Relaxed structures from a DFT study of one Li atom on free-standing monolayer 1T-PtS2 with two S vacancies, one in each face and as close as they can be

They can include metastable forms and reference structures, such as a clean host or a free molecule. Learned potentials proposed many of the starting structures, and made any amorphous part.

A slab (LiPt16S30, net moment 1 μB), relaxed in r2SCAN+rVV10:
47
Lattice="14.0943 0 0 -7.0471 12.206 0 0 0 16" pbc="T T F"
S 0.857 2.464 6.222
S -0.894 5.581 6.247
S 11.468 2.493 6.286
S 4.41 2.558 6.323
S 7.915 2.562 6.339
S 2.647 5.589 6.282
S 9.665 5.625 6.331
S -2.667 8.644 6.31
S 0.872 8.648 6.25
S 4.444 8.694 6.286
S -4.47 11.696 6.258
S -0.926 11.718 6.285
S 2.68 11.728 6.269
S 6.175 5.636 6.359
S 7.964 8.761 6.403
Pt 7.718 10.956 7.302
Pt 2.581 1.489 7.443
Pt -0.798 1.393 7.463
Pt 0.865 4.531 7.471
Pt 11.466 4.547 7.52
Pt -0.883 7.618 7.511
Pt 2.649 7.643 7.504
Pt -2.676 10.68 7.543
Pt 0.876 10.687 7.501
Pt 6.135 1.529 7.571
Pt 9.717 1.528 7.557
Pt 4.387 4.575 7.564
Pt 7.924 4.593 7.595
Pt -4.4 7.657 7.616
Pt 6.191 7.694 7.582
Pt 4.396 10.719 7.568
S -0.857 3.485 8.704
S 2.586 3.507 8.749
S 0.882 6.588 8.737
S 2.63 9.677 8.72
S 6.209 9.83 8.704
S 4.317 0.503 8.777
S 7.928 0.502 8.778
S 11.536 0.508 8.754
S 6.149 3.564 8.83
S 9.711 3.558 8.805
S -2.612 6.567 8.777
S 4.398 6.642 8.781
S 7.922 6.644 8.848
S -0.869 9.662 8.755
S -4.086 9.515 9.049
Li -5.887 10.879 9.778

A slab (LiPt16S30, net moment 1 μB), relaxed in r2SCAN+rVV10:
47
Lattice="14.0943 0 0 -7.0471 12.206 0 0 0 16" pbc="T T F"
S 0.837 2.478 6.345
S -0.893 5.577 6.348
S 0.883 8.653 6.342
S -4.499 11.707 6.325
S 11.488 2.489 6.423
S 4.424 2.559 6.41
S 2.65 5.585 6.38
S 6.167 5.601 6.442
S 9.678 5.608 6.431
S -2.674 8.65 6.351
S 4.446 8.689 6.396
S 7.903 8.681 6.419
S -0.894 11.72 6.375
S 2.7 11.717 6.394
S 7.916 2.535 6.454
Pt 2.556 1.492 7.541
Pt -0.785 1.398 7.616
Pt -2.626 4.546 7.632
Pt 0.863 4.544 7.581
Pt -0.891 7.628 7.581
Pt 2.65 7.643 7.603
Pt 9.668 7.653 7.647
Pt -2.685 10.69 7.569
Pt 0.892 10.689 7.599
Pt 7.83 10.84 7.576
Pt 6.149 1.527 7.675
Pt 9.735 1.516 7.676
Pt 4.386 4.567 7.666
Pt 7.93 4.579 7.686
Pt 6.175 7.67 7.676
Pt 4.439 10.705 7.684
S 0.865 6.61 8.832
S -0.897 9.663 8.827
S 2.624 9.662 8.841
S 4.307 0.482 8.867
S 7.937 0.495 8.889
S 11.556 0.495 8.877
S -0.854 3.549 8.862
S 2.582 3.505 8.854
S 6.155 3.562 8.93
S 9.716 3.555 8.918
S -2.632 6.609 8.854
S 4.389 6.629 8.887
S 7.929 6.631 8.921
S -4.375 9.698 8.893
S 6.202 9.769 8.865
Li -5.08 12.014 9.675

A slab (LiPt16S30, net moment 1 μB), relaxed in r2SCAN+rVV10:
47
Lattice="14.0943 0 0 -7.0471 12.206 0 0 0 16" pbc="T T F"
S 0.877 2.482 6.297
S 11.465 2.531 6.339
S -0.869 5.587 6.296
S 2.674 5.597 6.327
S -2.645 8.663 6.296
S 0.91 8.665 6.293
S 4.469 8.703 6.35
S 7.923 8.667 6.339
S -4.461 11.728 6.297
S -0.865 11.726 6.327
S 2.722 11.728 6.35
S 7.974 2.549 6.398
S 4.425 2.557 6.373
S 6.193 5.634 6.398
S 9.705 5.605 6.365
Pt 2.61 1.509 7.509
Pt 0.892 4.554 7.529
Pt -0.865 7.64 7.529
Pt -2.659 10.705 7.529
Pt -0.741 1.411 7.567
Pt 6.17 1.535 7.61
Pt 9.746 1.536 7.631
Pt -2.605 4.562 7.578
Pt 4.412 4.579 7.61
Pt 7.953 4.594 7.629
Pt -4.401 7.672 7.578
Pt 2.675 7.653 7.553
Pt 6.201 7.676 7.631
Pt 0.916 10.699 7.553
Pt 4.462 10.716 7.625
Pt -6.197 10.862 7.567
S 4.358 0.504 8.81
S 7.952 0.507 8.84
S 11.587 0.505 8.826
S -0.829 3.537 8.789
S 2.614 3.525 8.81
S -2.612 6.631 8.799
S 0.89 6.619 8.781
S 4.413 6.636 8.84
S -4.401 9.723 8.789
S -0.872 9.671 8.781
S 2.637 9.662 8.804
S 6.229 9.786 8.827
S 6.178 3.569 8.873
S 9.734 3.577 8.864
S 7.963 6.644 8.864
Li 6.853 12.096 9.707

A slab (LiPt16S30, net moment 1 μB), relaxed in r2SCAN+rVV10:
47
Lattice="14.0943 0 0 -7.0471 12.206 0 0 0 16" pbc="T T F"
S 0.827 2.464 6.322
S -0.909 5.573 6.349
S -2.681 8.65 6.347
S 0.872 8.651 6.342
S -4.497 11.698 6.341
S 7.917 2.546 6.441
S 11.453 2.51 6.417
S 4.409 2.557 6.411
S 2.639 5.579 6.375
S 9.679 5.583 6.43
S 4.433 8.692 6.393
S 7.883 8.712 6.423
S -0.902 11.715 6.38
S 2.684 11.718 6.395
S 6.137 5.594 6.453
Pt 2.554 1.475 7.539
Pt 13.289 1.369 7.572
Pt 0.852 4.543 7.567
Pt 11.445 4.552 7.645
Pt -0.904 7.627 7.581
Pt 2.639 7.641 7.599
Pt 9.655 7.665 7.631
Pt -2.697 10.688 7.58
Pt 0.881 10.685 7.603
Pt -6.244 10.833 7.612
Pt 6.131 1.521 7.666
Pt 9.714 1.519 7.675
Pt 4.38 4.568 7.674
Pt 7.914 4.584 7.684
Pt 6.164 7.678 7.674
Pt 4.427 10.704 7.682
S 0.856 6.604 8.827
S -0.907 9.657 8.832
S 2.617 9.655 8.841
S 4.309 0.49 8.853
S 7.919 0.493 8.886
S 11.547 0.494 8.862
S 2.553 3.495 8.866
S -0.852 3.575 8.892
S 6.145 3.556 8.93
S 9.691 3.557 8.92
S -2.656 6.627 8.854
S 4.381 6.633 8.888
S 7.92 6.642 8.917
S -4.418 9.699 8.86
S 6.191 9.767 8.874
Li 0.792 1.797 9.678
